Relaxed structures from a DFT study of a neutral P atom on As's site in clean GaAs(001)-c(4×4)β

They can include metastable forms and reference structures, such as a clean host or a free molecule. Learned potentials proposed many of the starting structures, and made any amorphous part.

A slab (As61Ga48H12P), relaxed in r2SCAN+rVV10 with the first 28 atoms held:
122
Lattice="11.2954 0 0 0 11.2954 0 0 0 32.5" pbc="T T F"
H 3.413 0.589 6
H 9.061 0.589 6
H 5.058 2.235 6
H 10.706 2.235 6
H 0.589 3.413 6
H 6.237 3.413 6
H 3.413 6.237 6
H 9.061 6.237 6
H 5.058 7.882 6
H 10.706 7.882 6
H 0.589 9.061 6
H 6.237 9.061 6
As 4.236 1.412 6.994
As 9.883 1.412 6.994
As 1.412 4.236 6.994
As 7.06 4.236 6.994
As 4.236 7.06 6.994
As 9.883 7.06 6.994
As 1.412 9.883 6.994
As 7.06 9.883 6.994
Ga 0 0 8.406
Ga 5.648 0 8.406
Ga 2.824 2.824 8.406
Ga 8.472 2.824 8.406
Ga 0 5.648 8.406
Ga 5.648 5.648 8.406
Ga 2.824 8.472 8.406
Ga 8.472 8.472 8.406
As 1.423 1.373 9.815
As 7.07 1.373 9.821
As 4.197 4.246 9.821
As 9.845 4.246 9.814
As 1.423 7.021 9.82
As 7.071 7.021 9.813
As 4.197 9.895 9.814
As 9.845 9.894 9.821
Ga 5.609 2.785 11.204
Ga 11.257 2.786 11.193
Ga 5.61 8.434 11.189
Ga 11.259 8.433 11.203
Ga 2.748 5.573 11.269
Ga 8.397 5.573 11.256
Ga 2.75 11.221 11.259
Ga 8.397 11.222 11.27
As 4.187 1.361 12.622
As 9.842 1.373 12.622
As 4.196 7.02 12.617
As 9.833 7.009 12.618
As 1.338 4.166 12.665
As 6.998 4.176 12.663
As 1.352 9.82 12.665
As 6.988 9.81 12.662
Ga 2.77 2.755 14.052
Ga 8.432 2.774 14.055
Ga 5.592 5.612 14.051
Ga 11.221 5.596 14.055
Ga 2.792 8.416 14.055
Ga 8.42 8.401 14.052
Ga 5.58 11.238 14.055
Ga 11.243 11.257 14.052
As 7.009 1.355 15.441
As 4.179 4.187 15.439
As 1.362 7.003 15.44
As 9.826 9.832 15.439
As 1.362 1.355 15.484
As 9.823 4.188 15.494
As 7.009 7.003 15.486
As 4.183 9.831 15.494
Ga 5.586 2.765 16.838
Ga 2.758 5.583 16.846
Ga 11.252 8.427 16.838
Ga 8.424 11.246 16.847
Ga 11.242 2.769 16.905
Ga 8.404 5.593 16.92
Ga 5.606 8.417 16.911
Ga 2.769 11.242 16.913
As 9.821 1.327 18.294
As 4.192 1.39 18.294
As 6.976 4.134 18.291
As 1.389 4.18 18.292
As 4.148 6.98 18.276
As 9.864 7.032 18.276
As 1.324 9.828 18.292
As 7.031 9.873 18.292
Ga 5.633 0.009 19.706
Ga 8.377 2.706 19.706
Ga 2.771 2.767 19.747
Ga 5.506 5.508 19.675
Ga 11.264 5.597 19.677
Ga 2.747 8.413 19.677
Ga 8.504 8.502 19.675
Ga 11.239 11.243 19.747
As 7.005 7.005 20.863
As 9.886 4.102 21.016
As 4.123 9.909 21.016
As 1.357 1.357 21.141
P 7.005 1.357 21.121
As 1.358 7.004 21.147
As 4.157 4.136 21.253
As 9.853 9.875 21.253
Ga 8.421 5.594 22.186
Ga 5.588 8.416 22.184
Ga 8.472 0.182 22.582
Ga 5.537 2.532 22.581
Ga 11.239 2.762 22.582
Ga 2.571 5.479 22.645
Ga 0.144 8.53 22.644
Ga 2.77 11.248 22.582
As 7.071 4.298 23.714
As 9.707 6.945 23.726
As 4.303 7.065 23.725
As 6.938 9.711 23.714
As 4.128 1.271 24.147
As 9.882 1.443 24.147
As 1.26 4.081 24.18
As 1.454 9.927 24.18
As 8.792 3.383 25.242
As 6.1 6.095 25.16
As 7.91 7.917 25.162
As 3.384 8.797 25.25
As 5.218 10.627 25.242
As 10.626 5.213 25.251

A slab (As61Ga48H12P), relaxed in r2SCAN+rVV10 with the first 28 atoms held:
122
Lattice="11.2954 0 0 0 11.2954 0 0 0 32.5" pbc="T T F"
H 3.413 0.589 6
H 9.061 0.589 6
H 5.058 2.235 6
H 10.706 2.235 6
H 0.589 3.413 6
H 6.237 3.413 6
H 3.413 6.237 6
H 9.061 6.237 6
H 5.058 7.882 6
H 10.706 7.882 6
H 0.589 9.061 6
H 6.237 9.061 6
As 4.236 1.412 6.994
As 9.883 1.412 6.994
As 1.412 4.236 6.994
As 7.06 4.236 6.994
As 4.236 7.06 6.994
As 9.883 7.06 6.994
As 1.412 9.883 6.994
As 7.06 9.883 6.994
Ga 0 0 8.406
Ga 5.648 0 8.406
Ga 2.824 2.824 8.406
Ga 8.472 2.824 8.406
Ga 0 5.648 8.406
Ga 5.648 5.648 8.406
Ga 2.824 8.472 8.406
Ga 8.472 8.472 8.406
As 1.422 1.374 9.817
As 7.07 1.373 9.819
As 4.197 4.246 9.821
As 9.845 4.247 9.814
As 1.423 7.021 9.819
As 7.07 7.021 9.814
As 4.197 9.895 9.814
As 9.845 9.895 9.821
Ga 5.61 2.784 11.202
Ga 11.256 2.788 11.195
Ga 5.609 8.434 11.191
Ga 11.259 8.433 11.202
Ga 2.748 5.574 11.268
Ga 8.397 5.573 11.257
Ga 2.751 11.22 11.261
Ga 8.397 11.223 11.268
As 4.191 1.36 12.622
As 9.839 1.374 12.622
As 4.194 7.019 12.617
As 9.835 7.01 12.618
As 1.338 4.169 12.666
As 6.998 4.173 12.661
As 1.353 9.817 12.666
As 6.988 9.813 12.661
Ga 2.772 2.756 14.048
Ga 5.591 5.608 14.047
Ga 8.422 8.405 14.048
Ga 11.24 11.257 14.048
Ga 8.429 2.773 14.059
Ga 11.223 5.6 14.059
Ga 2.79 8.412 14.059
Ga 5.583 11.239 14.059
As 4.178 4.185 15.439
As 9.827 9.834 15.44
As 1.362 1.355 15.474
As 7.009 1.355 15.453
As 9.823 4.189 15.493
As 1.362 7.003 15.453
As 7.01 7.003 15.473
As 4.183 9.829 15.493
Ga 5.58 2.766 16.846
Ga 11.251 8.437 16.847
Ga 11.248 2.769 16.896
Ga 2.76 5.574 16.855
Ga 8.404 5.601 16.91
Ga 5.607 8.409 16.902
Ga 2.763 11.242 16.905
Ga 8.431 11.246 16.855
As 9.844 1.327 18.295
As 4.169 1.391 18.295
As 6.977 4.147 18.282
As 1.389 4.167 18.302
As 4.15 6.979 18.275
As 9.863 7.034 18.275
As 1.324 9.841 18.302
As 7.031 9.861 18.282
Ga 8.413 2.742 19.673
Ga 5.505 5.507 19.678
Ga 11.267 5.599 19.674
Ga 2.744 8.411 19.673
Ga 8.506 8.503 19.678
Ga 5.597 11.269 19.673
Ga 2.734 2.731 19.781
Ga 11.276 11.279 19.781
As 7.006 7.005 20.871
As 9.906 4.105 21.02
As 4.104 9.907 21.02
P 1.358 1.357 21.129
As 7.006 1.357 21.138
As 1.358 7.005 21.139
As 4.136 4.136 21.248
As 9.874 9.875 21.249
Ga 8.423 5.585 22.19
Ga 5.587 8.426 22.189
Ga 11.288 2.723 22.537
Ga 2.721 11.287 22.538
Ga 8.52 0.142 22.634
Ga 5.49 2.573 22.633
Ga 2.573 5.489 22.635
Ga 0.142 8.52 22.634
As 7.07 4.301 23.729
As 9.709 6.94 23.727
As 4.302 7.07 23.726
As 6.94 9.709 23.729
As 4.067 1.279 24.15
As 9.943 1.437 24.151
As 1.278 4.067 24.152
As 1.437 9.942 24.151
As 8.821 3.365 25.231
As 10.648 5.193 25.231
As 6.1 6.102 25.173
As 7.911 7.91 25.174
As 3.364 8.817 25.23
As 5.19 10.646 25.231

A slab (As61Ga48H12P), relaxed in r2SCAN+rVV10 with the first 28 atoms held:
122
Lattice="11.2954 0 0 0 11.2954 0 0 0 32.5" pbc="T T F"
H 3.413 0.589 6
H 9.061 0.589 6
H 5.058 2.235 6
H 10.706 2.235 6
H 0.589 3.413 6
H 6.237 3.413 6
H 3.413 6.237 6
H 9.061 6.237 6
H 5.058 7.882 6
H 10.706 7.882 6
H 0.589 9.061 6
H 6.237 9.061 6
As 4.236 1.412 6.994
As 9.883 1.412 6.994
As 1.412 4.236 6.994
As 7.06 4.236 6.994
As 4.236 7.06 6.994
As 9.883 7.06 6.994
As 1.412 9.883 6.994
As 7.06 9.883 6.994
Ga 0 0 8.406
Ga 5.648 0 8.406
Ga 2.824 2.824 8.406
Ga 8.472 2.824 8.406
Ga 0 5.648 8.406
Ga 5.648 5.648 8.406
Ga 2.824 8.472 8.406
Ga 8.472 8.472 8.406
As 1.423 1.374 9.815
As 7.071 1.372 9.82
As 4.195 4.246 9.822
As 9.846 4.246 9.814
As 1.422 7.02 9.819
As 7.07 7.023 9.814
As 4.197 9.895 9.814
As 9.845 9.894 9.821
Ga 5.611 2.785 11.201
Ga 11.26 2.787 11.195
Ga 5.61 8.437 11.192
Ga 11.258 8.432 11.201
Ga 2.745 5.573 11.27
Ga 8.396 5.573 11.254
Ga 2.75 11.221 11.258
Ga 8.396 11.22 11.271
As 4.19 1.361 12.619
As 9.84 1.373 12.619
As 4.195 7.02 12.615
As 9.833 7.008 12.616
As 1.339 4.167 12.673
As 6.998 4.174 12.66
As 1.352 9.819 12.662
As 6.987 9.812 12.67
Ga 5.59 5.609 14.046
Ga 11.24 11.256 14.045
Ga 2.781 2.756 14.054
Ga 8.433 2.773 14.054
Ga 11.214 5.597 14.061
Ga 2.791 8.416 14.053
Ga 8.421 8.396 14.053
Ga 5.58 11.247 14.062
As 4.192 4.186 15.447
As 1.361 7.003 15.438
As 9.826 9.832 15.436
As 1.362 1.355 15.47
As 7.009 1.368 15.45
As 9.812 4.188 15.501
As 7.009 6.99 15.482
As 4.182 9.83 15.491
Ga 2.76 5.582 16.841
Ga 11.246 8.423 16.833
Ga 8.423 11.247 16.841
Ga 5.624 2.801 16.87
Ga 11.247 2.767 16.891
Ga 8.367 5.564 16.94
Ga 5.607 8.407 16.898
Ga 2.766 11.248 16.899
As 9.819 1.338 18.278
As 4.192 1.402 18.276
P 6.976 4.148 18.271
As 1.389 4.178 18.285
As 4.16 6.968 18.27
As 9.851 7.021 18.266
As 1.323 9.829 18.283
As 7.031 9.86 18.276
Ga 8.372 2.78 19.625
Ga 5.548 5.475 19.631
Ga 2.773 2.767 19.742
Ga 11.265 5.602 19.667
Ga 2.747 8.404 19.666
Ga 8.505 8.499 19.672
Ga 11.234 11.247 19.74
Ga 5.597 11.271 19.667
As 7.006 6.993 20.848
As 9.88 4.113 20.995
As 4.111 9.897 21.012
As 1.358 1.356 21.132
As 7.005 1.372 21.115
As 1.358 7.005 21.131
As 4.163 4.146 21.233
As 9.865 9.865 21.248
Ga 8.418 5.592 22.183
Ga 5.59 8.408 22.17
Ga 8.518 0.157 22.619
Ga 5.491 2.565 22.628
Ga 11.233 2.762 22.56
Ga 2.578 5.489 22.619
Ga 0.15 8.521 22.634
Ga 2.762 11.245 22.58
As 7.068 4.306 23.725
As 9.707 6.944 23.72
As 4.308 7.064 23.721
As 6.944 9.703 23.704
As 1.263 4.085 24.148
As 4.094 1.265 24.17
As 9.917 1.45 24.165
As 1.451 9.917 24.175
As 8.803 3.385 25.243
As 10.638 5.214 25.238
As 6.104 6.103 25.168
As 7.915 7.919 25.162
As 3.386 8.794 25.243
As 5.219 10.624 25.234

A slab (As61Ga48H12P), relaxed in r2SCAN+rVV10 with the first 28 atoms held:
122
Lattice="11.2954 0 0 0 11.2954 0 0 0 32.5" pbc="T T F"
H 3.413 0.589 6
H 9.061 0.589 6
H 5.058 2.235 6
H 10.706 2.235 6
H 0.589 3.413 6
H 6.237 3.413 6
H 3.413 6.237 6
H 9.061 6.237 6
H 5.058 7.882 6
H 10.706 7.882 6
H 0.589 9.061 6
H 6.237 9.061 6
As 4.236 1.412 6.994
As 9.883 1.412 6.994
As 1.412 4.236 6.994
As 7.06 4.236 6.994
As 4.236 7.06 6.994
As 9.883 7.06 6.994
As 1.412 9.883 6.994
As 7.06 9.883 6.994
Ga 0 0 8.406
Ga 5.648 0 8.406
Ga 2.824 2.824 8.406
Ga 8.472 2.824 8.406
Ga 0 5.648 8.406
Ga 5.648 5.648 8.406
Ga 2.824 8.472 8.406
Ga 8.472 8.472 8.406
As 1.421 1.374 9.816
As 7.072 1.373 9.82
As 4.196 4.247 9.822
As 9.845 4.246 9.814
As 1.423 7.021 9.819
As 7.07 7.021 9.813
As 4.198 9.893 9.815
As 9.845 9.895 9.821
Ga 5.609 2.783 11.201
Ga 11.254 2.786 11.196
Ga 5.609 8.431 11.193
Ga 11.26 8.434 11.201
Ga 2.749 5.577 11.271
Ga 8.396 5.573 11.255
Ga 2.751 11.221 11.257
Ga 8.4 11.223 11.271
As 4.189 1.36 12.619
As 9.84 1.374 12.63
As 4.196 7.019 12.627
As 9.834 7.01 12.614
As 1.338 4.168 12.663
As 6.997 4.173 12.66
As 1.353 9.82 12.663
As 6.988 9.812 12.659
Ga 2.772 2.757 14.046
Ga 8.422 8.404 14.044
Ga 8.423 2.775 14.063
Ga 5.592 5.599 14.055
Ga 11.221 5.598 14.052
Ga 2.791 8.424 14.061
Ga 5.581 11.238 14.054
Ga 11.248 11.256 14.054
As 4.18 4.173 15.448
As 1.362 7.003 15.438
As 9.826 9.833 15.436
As 1.374 1.355 15.481
As 6.996 1.356 15.451
As 9.824 4.189 15.491
As 7.009 7.003 15.472
As 4.182 9.842 15.502
Ga 2.759 5.581 16.841
Ga 11.257 8.435 16.833
Ga 8.421 11.246 16.841
Ga 5.549 2.727 16.872
Ga 11.251 2.768 16.891
Ga 8.399 5.596 16.907
Ga 5.607 8.411 16.898
Ga 2.798 11.28 16.934
As 9.832 1.326 18.277
P 4.181 1.388 18.276
As 6.965 4.135 18.274
As 1.401 4.167 18.285
As 4.149 6.979 18.269
As 9.865 7.034 18.268
As 1.336 9.841 18.282
As 7.02 9.873 18.276
Ga 5.559 0.011 19.629
Ga 2.809 2.728 19.701
Ga 8.41 2.741 19.666
Ga 5.508 5.508 19.671
Ga 11.274 5.597 19.666
Ga 2.743 8.411 19.667
Ga 8.499 8.506 19.669
Ga 11.242 11.242 19.742
As 7.006 7.006 20.857
As 9.897 4.115 21.009
As 4.112 9.91 21.001
As 1.372 1.357 21.12
As 6.991 1.357 21.116
As 1.358 7.005 21.132
As 4.146 4.131 21.233
As 9.864 9.864 21.247
Ga 8.419 5.592 22.181
Ga 5.595 8.43 22.17
Ga 8.508 0.146 22.617
Ga 5.492 2.566 22.631
Ga 11.256 2.766 22.562
Ga 2.568 5.48 22.62
Ga 0.146 8.518 22.634
Ga 2.763 11.245 22.576
As 7.068 4.305 23.72
As 9.705 6.942 23.722
As 4.307 7.066 23.702
As 6.942 9.706 23.722
As 9.917 1.447 24.148
As 4.091 1.264 24.17
As 1.269 4.087 24.166
As 1.449 9.917 24.171
As 8.803 3.377 25.235
As 10.632 5.21 25.242
As 6.094 6.103 25.158
As 7.91 7.911 25.167
As 3.381 8.787 25.236
As 5.209 10.624 25.243

A slab (As61Ga48H12P), relaxed in r2SCAN+rVV10 with the first 28 atoms held:
122
Lattice="11.2954 0 0 0 11.2954 0 0 0 32.5" pbc="T T F"
H 3.413 0.589 6
H 9.061 0.589 6
H 5.058 2.235 6
H 10.706 2.235 6
H 0.589 3.413 6
H 6.237 3.413 6
H 3.413 6.237 6
H 9.061 6.237 6
H 5.058 7.882 6
H 10.706 7.882 6
H 0.589 9.061 6
H 6.237 9.061 6
As 4.236 1.412 6.994
As 9.883 1.412 6.994
As 1.412 4.236 6.994
As 7.06 4.236 6.994
As 4.236 7.06 6.994
As 9.883 7.06 6.994
As 1.412 9.883 6.994
As 7.06 9.883 6.994
Ga 0 0 8.406
Ga 5.648 0 8.406
Ga 2.824 2.824 8.406
Ga 8.472 2.824 8.406
Ga 0 5.648 8.406
Ga 5.648 5.648 8.406
Ga 2.824 8.472 8.406
Ga 8.472 8.472 8.406
As 1.423 1.374 9.813
As 7.07 1.373 9.825
As 4.197 4.247 9.82
As 9.845 4.247 9.812
As 1.422 7.021 9.825
As 7.071 7.021 9.812
As 4.197 9.895 9.812
As 9.844 9.894 9.82
Ga 5.61 2.791 11.206
Ga 11.257 2.786 11.189
Ga 5.609 8.434 11.188
Ga 11.251 8.433 11.207
Ga 2.755 5.575 11.272
Ga 8.398 5.573 11.254
Ga 2.749 11.221 11.255
Ga 8.396 11.216 11.272
As 4.189 1.361 12.616
As 9.84 1.373 12.615
As 4.208 7.019 12.624
As 9.82 7.011 12.625
As 1.338 4.168 12.659
As 6.997 4.186 12.668
As 1.352 9.818 12.66
As 6.988 9.8 12.667
Ga 2.778 2.762 14.04
Ga 8.433 2.776 14.047
Ga 11.22 5.597 14.048
Ga 2.793 8.416 14.048
Ga 5.58 11.237 14.048
Ga 11.234 11.251 14.04
Ga 5.628 5.645 14.077
Ga 8.383 8.368 14.078
As 7.009 1.355 15.432
As 4.19 4.198 15.428
As 1.361 7.003 15.432
As 9.814 9.822 15.428
As 1.362 1.355 15.463
As 9.812 4.2 15.485
P 7.009 7.003 15.464
As 4.193 9.819 15.485
Ga 5.587 2.767 16.827
Ga 2.76 5.582 16.836
Ga 11.25 8.429 16.827
Ga 8.423 11.245 16.836
Ga 11.244 2.772 16.884
Ga 8.367 5.638 16.861
Ga 5.643 8.373 16.853
Ga 2.766 11.238 16.893
As 4.163 6.98 18.25
As 9.85 7.034 18.249
As 9.832 1.327 18.271
As 4.181 1.391 18.271
As 1.388 4.178 18.278
As 6.977 4.161 18.256
As 1.324 9.83 18.278
As 7.031 9.847 18.256
Ga 2.769 2.767 19.737
Ga 8.412 2.75 19.651
Ga 5.506 5.509 19.664
Ga 11.258 5.6 19.652
Ga 2.752 8.41 19.652
Ga 8.504 8.502 19.664
Ga 11.24 11.244 19.737
Ga 5.598 11.261 19.651
As 7.005 7.005 20.855
As 9.895 4.115 21.007
As 4.114 9.897 21.007
As 1.357 1.357 21.132
As 7.005 1.357 21.113
As 1.358 7.005 21.114
As 4.146 4.146 21.244
As 9.864 9.865 21.244
Ga 8.416 5.592 22.179
Ga 5.593 8.419 22.178
Ga 8.517 0.152 22.623
Ga 5.492 2.563 22.622
Ga 11.245 2.766 22.573
Ga 2.563 5.492 22.623
Ga 0.151 8.518 22.622
Ga 2.764 11.244 22.574
As 7.066 4.304 23.719
As 9.706 6.944 23.716
As 4.304 7.067 23.716
As 6.943 9.707 23.718
As 4.093 1.265 24.165
As 9.916 1.45 24.165
As 1.264 4.094 24.166
As 1.45 9.915 24.166
As 8.797 3.384 25.241
As 10.628 5.216 25.242
As 6.098 6.1 25.162
As 7.913 7.912 25.163
As 3.382 8.794 25.241
As 5.213 10.627 25.241

A slab (As61Ga48H12P), relaxed in r2SCAN+rVV10 with the first 28 atoms held:
122
Lattice="11.2954 0 0 0 11.2954 0 0 0 32.5" pbc="T T F"
H 3.413 0.589 6
H 9.061 0.589 6
H 5.058 2.235 6
H 10.706 2.235 6
H 0.589 3.413 6
H 6.237 3.413 6
H 3.413 6.237 6
H 9.061 6.237 6
H 5.058 7.882 6
H 10.706 7.882 6
H 0.589 9.061 6
H 6.237 9.061 6
As 4.236 1.412 6.994
As 9.883 1.412 6.994
As 1.412 4.236 6.994
As 7.06 4.236 6.994
As 4.236 7.06 6.994
As 9.883 7.06 6.994
As 1.412 9.883 6.994
As 7.06 9.883 6.994
Ga 0 0 8.406
Ga 5.648 0 8.406
Ga 2.824 2.824 8.406
Ga 8.472 2.824 8.406
Ga 0 5.648 8.406
Ga 5.648 5.648 8.406
Ga 2.824 8.472 8.406
Ga 8.472 8.472 8.406
As 1.423 1.374 9.814
As 7.071 1.373 9.817
As 4.197 4.246 9.82
As 9.845 4.246 9.819
As 1.423 7.021 9.817
As 7.07 7.02 9.812
As 4.197 9.894 9.82
As 9.845 9.894 9.819
Ga 5.611 2.783 11.2
Ga 11.264 2.787 11.197
Ga 5.609 8.426 11.194
Ga 11.259 8.433 11.198
Ga 2.747 5.575 11.266
Ga 8.39 5.573 11.26
Ga 2.751 11.228 11.263
Ga 8.397 11.222 11.265
As 4.188 1.373 12.627
As 9.841 1.374 12.615
As 4.196 7.006 12.624
As 9.834 7.009 12.612
As 1.351 4.167 12.671
As 6.986 4.174 12.667
As 1.353 9.819 12.66
As 6.987 9.812 12.656
Ga 8.431 2.774 14.048
Ga 11.224 5.597 14.048
Ga 2.791 8.414 14.048
Ga 8.416 8.399 14.04
Ga 5.58 11.24 14.048
Ga 11.246 11.261 14.04
Ga 2.809 2.793 14.076
Ga 5.555 5.57 14.077
As 6.998 1.367 15.433
P 4.179 4.185 15.429
As 1.374 6.991 15.433
As 9.826 9.833 15.428
As 1.374 1.366 15.462
As 9.824 4.189 15.485
As 6.998 6.991 15.464
As 4.183 9.83 15.485
Ga 5.55 2.802 16.79
Ga 2.797 5.544 16.798
Ga 11.257 8.423 16.825
Ga 8.418 11.251 16.834
Ga 11.251 2.767 16.885
Ga 8.402 5.602 16.901
Ga 5.608 8.407 16.892
Ga 2.761 11.245 16.894
As 4.15 6.966 18.249
As 9.832 1.326 18.27
As 4.181 1.404 18.259
As 6.964 4.147 18.256
As 1.403 4.178 18.266
As 9.865 7.034 18.262
As 1.323 9.829 18.277
As 7.033 9.861 18.268
Ga 8.404 2.74 19.65
Ga 2.77 2.766 19.735
Ga 5.509 5.51 19.665
Ga 11.277 5.602 19.651
Ga 2.743 8.4 19.651
Ga 8.505 8.502 19.667
Ga 11.239 11.242 19.737
Ga 5.6 11.279 19.651
As 7.007 7.005 20.855
As 9.897 4.114 20.993
As 4.114 9.897 20.993
As 1.358 1.356 21.129
As 7.005 1.358 21.125
As 1.36 7.004 21.125
As 4.146 4.146 21.244
As 9.865 9.865 21.246
Ga 8.422 5.59 22.174
Ga 5.593 8.424 22.173
Ga 8.518 0.149 22.628
Ga 5.492 2.567 22.627
Ga 11.242 2.766 22.566
Ga 2.569 5.49 22.628
Ga 0.149 8.517 22.627
Ga 2.766 11.24 22.566
As 7.069 4.306 23.716
As 9.706 6.942 23.716
As 4.307 7.069 23.713
As 6.943 9.706 23.718
As 4.09 1.262 24.161
As 9.919 1.452 24.164
As 1.262 4.09 24.162
As 1.452 9.917 24.164
As 8.798 3.384 25.24
As 10.63 5.215 25.241
As 6.1 6.101 25.159
As 7.914 7.912 25.162
As 3.383 8.794 25.24
As 5.213 10.628 25.241

A slab (As61Ga48H12P), relaxed in r2SCAN+rVV10 with the first 28 atoms held:
122
Lattice="11.2954 0 0 0 11.2954 0 0 0 32.5" pbc="T T F"
H 3.413 0.589 6
H 9.061 0.589 6
H 5.058 2.235 6
H 10.706 2.235 6
H 0.589 3.413 6
H 6.237 3.413 6
H 3.413 6.237 6
H 9.061 6.237 6
H 5.058 7.882 6
H 10.706 7.882 6
H 0.589 9.061 6
H 6.237 9.061 6
As 4.236 1.412 6.994
As 9.883 1.412 6.994
As 1.412 4.236 6.994
As 7.06 4.236 6.994
As 4.236 7.06 6.994
As 9.883 7.06 6.994
As 1.412 9.883 6.994
As 7.06 9.883 6.994
Ga 0 0 8.406
Ga 5.648 0 8.406
Ga 2.824 2.824 8.406
Ga 8.472 2.824 8.406
Ga 0 5.648 8.406
Ga 5.648 5.648 8.406
Ga 2.824 8.472 8.406
Ga 8.472 8.472 8.406
As 1.423 1.374 9.814
As 7.071 1.373 9.818
As 4.197 4.245 9.827
As 9.845 4.247 9.812
As 1.423 7.02 9.818
As 7.071 7.021 9.812
As 4.197 9.895 9.811
As 9.846 9.894 9.827
Ga 5.617 2.784 11.206
Ga 11.257 2.786 11.191
Ga 5.609 8.434 11.186
Ga 11.259 8.425 11.207
Ga 2.741 5.573 11.272
Ga 8.396 5.574 11.254
Ga 2.75 11.22 11.255
Ga 8.398 11.23 11.272
As 4.189 1.36 12.616
As 9.84 1.386 12.627
As 4.195 7.019 12.611
As 9.835 6.996 12.625
As 1.327 4.167 12.67
As 7.01 4.173 12.668
As 1.352 9.818 12.66
As 6.989 9.812 12.656
Ga 2.771 2.756 14.04
Ga 5.593 5.609 14.039
Ga 2.786 8.41 14.048
Ga 8.421 8.403 14.04
Ga 5.586 11.243 14.048
Ga 11.24 11.258 14.041
Ga 8.468 2.811 14.085
Ga 11.186 5.56 14.085
As 7.021 1.366 15.431
As 4.18 4.186 15.43
As 1.35 6.991 15.431
As 9.826 9.833 15.43
As 1.35 1.367 15.464
P 9.824 4.188 15.481
As 7.021 6.991 15.466
As 4.182 9.829 15.484
Ga 5.59 2.764 16.827
Ga 11.211 2.805 16.847
Ga 2.757 5.583 16.836
Ga 11.253 8.427 16.828
Ga 8.422 11.248 16.836
Ga 8.442 5.563 16.86
Ga 5.612 8.404 16.891
Ga 2.757 11.248 16.893
As 9.864 7.02 18.25
As 9.832 1.34 18.259
As 4.181 1.391 18.271
As 6.991 4.147 18.256
As 1.375 4.178 18.266
As 4.15 6.979 18.262
As 1.324 9.829 18.278
As 7.031 9.861 18.269
Ga 8.411 2.74 19.661
Ga 2.761 2.767 19.727
Ga 5.517 5.51 19.655
Ga 11.268 5.601 19.661
Ga 2.744 8.41 19.663
Ga 8.503 8.491 19.655
Ga 5.597 11.269 19.663
Ga 11.24 11.252 19.727
As 7.006 7.004 20.856
As 9.897 4.114 21.009
As 4.113 9.897 21.01
As 1.357 1.358 21.129
As 7.005 1.356 21.127
As 1.359 7.005 21.128
As 4.146 4.146 21.231
As 9.864 9.864 21.231
Ga 8.417 5.59 22.18
Ga 5.594 8.419 22.178
Ga 8.52 0.144 22.625
Ga 5.488 2.568 22.623
Ga 11.246 2.765 22.573
Ga 2.571 5.489 22.625
Ga 0.146 8.522 22.623
Ga 2.762 11.246 22.574
As 7.064 4.305 23.719
As 9.704 6.945 23.717
As 4.307 7.066 23.717
As 6.944 9.704 23.72
As 4.09 1.268 24.166
As 9.919 1.447 24.165
As 1.268 4.09 24.165
As 1.447 9.918 24.166
As 8.799 3.381 25.238
As 10.631 5.214 25.238
As 6.099 6.1 25.166
As 7.913 7.911 25.167
As 3.381 8.796 25.239
As 5.211 10.629 25.24
